Relaxed structures: P-31m CaSb2O6(10-12) on P43212 ZnP2(001)

1 cell of CaSb2O6(10-12) on 2 of ZnP2(001), with [1-210] along [100]; the film is strained by −2.9% and −4.1% in the plane and +4.3% along its normal. The learned potential PET-MAD placed the film on the substrate, for up to three pairs of terminations. DFT then relaxed up to 6 Å on each side of the interface, with the rest of the substrate held and the rest of the film rigid, and the same atoms of each slab alone.

The interface (9 Ca, 54 O, 32 P, 18 Sb and 16 Zn atoms), relaxed in r2SCAN+rVV10:
129
Lattice="5.0366 0 0 0 10.0732 0 0 0 51.2" pbc="T T F"
P 3.63 1.012 6.571
P 3.63 6.048 6.571
Zn 2.032 4.403 6.978
Zn 2.032 9.44 6.978
P 2.632 2.392 7.92
P 2.632 7.429 7.92
P 0.034 0.035 7.966
P 0.034 5.072 7.966
P 0.971 1.59 9.164
P 0.971 6.626 9.164
Zn 4.339 3.268 9.31
Zn 4.339 8.305 9.31
Zn 1.743 0.681 11.163
Zn 1.743 5.718 11.163
P 3.431 4.037 11.317
P 3.431 9.074 11.317
P 2.56 2.422 12.546
P 4.995 4.94 12.511
P 2.56 7.459 12.546
P 4.995 9.977 12.511
P 4.124 1.519 13.74
P 4.124 6.556 13.74
Zn 0.775 3.2 13.894
Zn 0.775 8.236 13.894
Zn 3.2 0.775 15.755
Zn 3.2 5.811 15.755
P 1.519 4.124 15.909
P 1.519 9.161 15.909
P 2.422 2.56 17.102
P 4.94 4.995 17.137
P 2.422 7.597 17.102
P 4.94 10.032 17.137
P 4.056 8.45 18.319
P 4.033 3.449 18.363
Zn 0.662 1.759 18.454
Zn 0.699 6.754 18.508
Zn 3.257 9.311 20.31
P 1.537 0.941 20.436
Zn 3.309 4.368 20.437
P 1.577 5.998 20.55
P 5.035 0.002 21.674
P 2.411 2.527 21.669
P 2.603 7.566 21.724
P 0.046 5.188 21.906
P 0.701 3.247 22.804
P 1.231 8.754 22.874
Zn 4.056 1.627 23.067
Zn 4.955 7.074 23.679
O 1.259 3.479 24.3
Sb 2.58 5.552 24.336
O 3.712 1.823 25.039
O 3.566 7.097 25.004
O 1.002 6.252 25.188
Ca 2.137 8.702 25.592
O 1.244 0.928 25.705
Sb 2.168 2.696 25.942
O 2.995 4.448 26.041
O 4.029 9.551 26.627
Sb 4.689 1.334 26.776
O 0.544 3.107 26.956
Ca 4.922 5.405 27.088
O 1.185 8.057 27.526
O 3.052 2.022 27.582
O 3.723 7.127 28.069
Sb 4.647 8.848 28.386
O 0.317 0.619 28.509
O 1.441 5.637 28.909
Sb 2.127 7.455 29.165
O 3.022 9.213 29.4
O 3.765 4.171 29.742
Ca 2.169 1.183 29.858
O 0.518 8.204 30.027
O 1.244 3.145 30.333
Sb 2.165 4.869 30.608
O 2.841 6.709 30.819
O 3.996 1.716 31.176
Sb 4.673 3.555 31.387
O 0.557 5.277 31.663
O 1.266 0.316 32.007
Ca 4.679 7.313 32.139
O 3.053 4.236 32.267
O 3.762 9.346 32.614
Sb 4.683 0.997 32.889
O 0.323 2.837 33.1
O 1.477 7.917 33.457
Sb 2.154 9.757 33.668
O 3.076 1.405 33.944
O 3.784 6.517 34.288
Ca 2.161 3.441 34.42
O 0.535 0.364 34.548
O 1.244 5.474 34.895
Sb 2.165 7.198 35.169
O 2.841 9.038 35.381
O 3.996 4.045 35.738
Sb 4.673 5.884 35.949
O 0.557 7.606 36.225
O 1.266 2.644 36.569
Ca 4.679 9.642 36.701
O 3.053 6.565 36.829
O 3.762 1.601 37.176
Sb 4.683 3.326 37.45
O 0.323 5.165 37.662
O 1.477 0.172 38.019
Sb 2.154 2.012 38.23
O 3.076 3.734 38.506
O 3.784 8.846 38.85
O 0.547 2.72 39.106
Ca 2.125 5.702 39.09
O 1.237 7.766 39.466
Sb 2.155 9.509 39.711
O 2.838 1.276 39.935
O 4.006 6.315 40.411
Sb 4.666 8.167 40.522
O 0.558 9.895 40.784
Ca 4.735 1.942 41.2
O 1.289 4.923 41.295
O 3.02 8.837 41.363
O 3.768 3.897 41.932
Sb 4.702 5.618 42.171
O 0.274 7.523 42.304
O 1.522 2.39 42.534
Sb 2.154 4.249 43.021
O 4.111 0.871 43.099
O 3.089 6.026 43.249
Ca 2.186 8.16 43.371
O 0.587 5.061 43.821
Sb 2.547 1.426 43.899
O 2.756 3.216 44.637
O 1.756 9.988 44.622

The strained slab of P-31m CaSb2O6(10-12) alone (9 Ca, 54 O and 18 Sb atoms), relaxed in r2SCAN+rVV10:
81
Lattice="5.0366 0 0 0 10.0732 0 0 0 33.6" pbc="T T F"
O 1.588 3.669 6.591
O 2.578 6.963 6.595
Sb 1.792 5.457 7.323
O 3.74 1.838 7.407
Ca 2.134 8.804 7.829
O 1.238 0.876 7.969
O 0.229 6.01 8.118
Sb 2.179 2.643 8.213
O 2.803 4.499 8.703
O 4.057 9.445 8.903
Sb 4.665 1.278 9.048
O 0.559 2.994 9.29
O 3.043 1.966 9.928
O 1.316 8.12 9.854
Ca 4.64 4.958 10.025
O 3.774 7.072 10.441
Sb 4.704 8.8 10.679
O 0.324 0.577 10.796
O 1.495 5.623 11.303
Sb 2.18 7.462 11.517
O 3.104 9.198 11.746
Ca 2.206 1.174 12.132
O 3.797 4.162 12.12
O 0.557 8.178 12.353
O 1.272 3.144 12.718
Sb 2.193 4.868 12.993
O 2.87 6.708 13.204
O 4.024 1.715 13.561
Sb 4.701 3.555 13.772
O 0.586 5.277 14.048
O 1.294 0.315 14.392
Ca 4.708 7.312 14.524
O 3.082 4.236 14.652
O 3.791 9.345 14.999
Sb 4.712 0.996 15.273
O 0.351 2.836 15.485
O 1.506 7.916 15.842
Sb 2.183 9.756 16.053
O 3.104 1.405 16.329
O 3.812 6.516 16.673
Ca 2.189 3.44 16.805
O 0.564 0.363 16.933
O 1.272 5.473 17.28
Sb 2.193 7.197 17.555
O 2.87 9.037 17.766
O 4.024 4.044 18.123
Sb 4.701 5.884 18.334
O 0.586 7.606 18.61
O 1.294 2.644 18.954
Ca 4.708 9.641 19.086
O 3.082 6.565 19.214
O 3.791 1.601 19.561
Sb 4.712 3.325 19.835
O 0.351 5.165 20.047
O 1.506 0.172 20.404
Sb 2.183 2.012 20.615
O 3.104 3.734 20.891
O 3.812 8.845 21.235
O 0.576 2.72 21.491
Ca 2.154 5.702 21.476
O 1.266 7.766 21.851
Sb 2.183 9.508 22.096
O 2.867 1.275 22.32
O 4.035 6.314 22.797
Sb 4.695 8.167 22.907
O 0.586 9.895 23.169
Ca 4.764 1.942 23.584
O 1.318 4.923 23.68
O 3.048 8.836 23.748
O 3.797 3.896 24.317
Sb 4.731 5.618 24.556
O 0.303 7.522 24.689
O 1.551 2.39 24.919
Sb 2.182 4.248 25.406
O 4.14 0.871 25.484
O 3.118 6.025 25.634
Ca 2.215 8.16 25.756
O 0.615 5.06 26.206
Sb 2.575 1.425 26.284
O 2.784 3.215 27.023
O 1.784 9.988 27.007
